Relaxed crystal structures

BiCr2Te4 (P2/m), relaxed in r2SCAN:
{"group": "P2/m", "cell": {"a": 7.123, "b": 4.134, "c": 7.465, "beta": 107.1}, "sites": [["Bi", "1f", 0, 0.5, 0.5], ["Cr", "1a", 0, 0, 0], ["Cr", "1e", 0.5, 0.5, 0], ["Te", "2m", 0.26, 0, 0.7853], ["Te", "2n", 0.7711, 0.5, 0.7949]]}
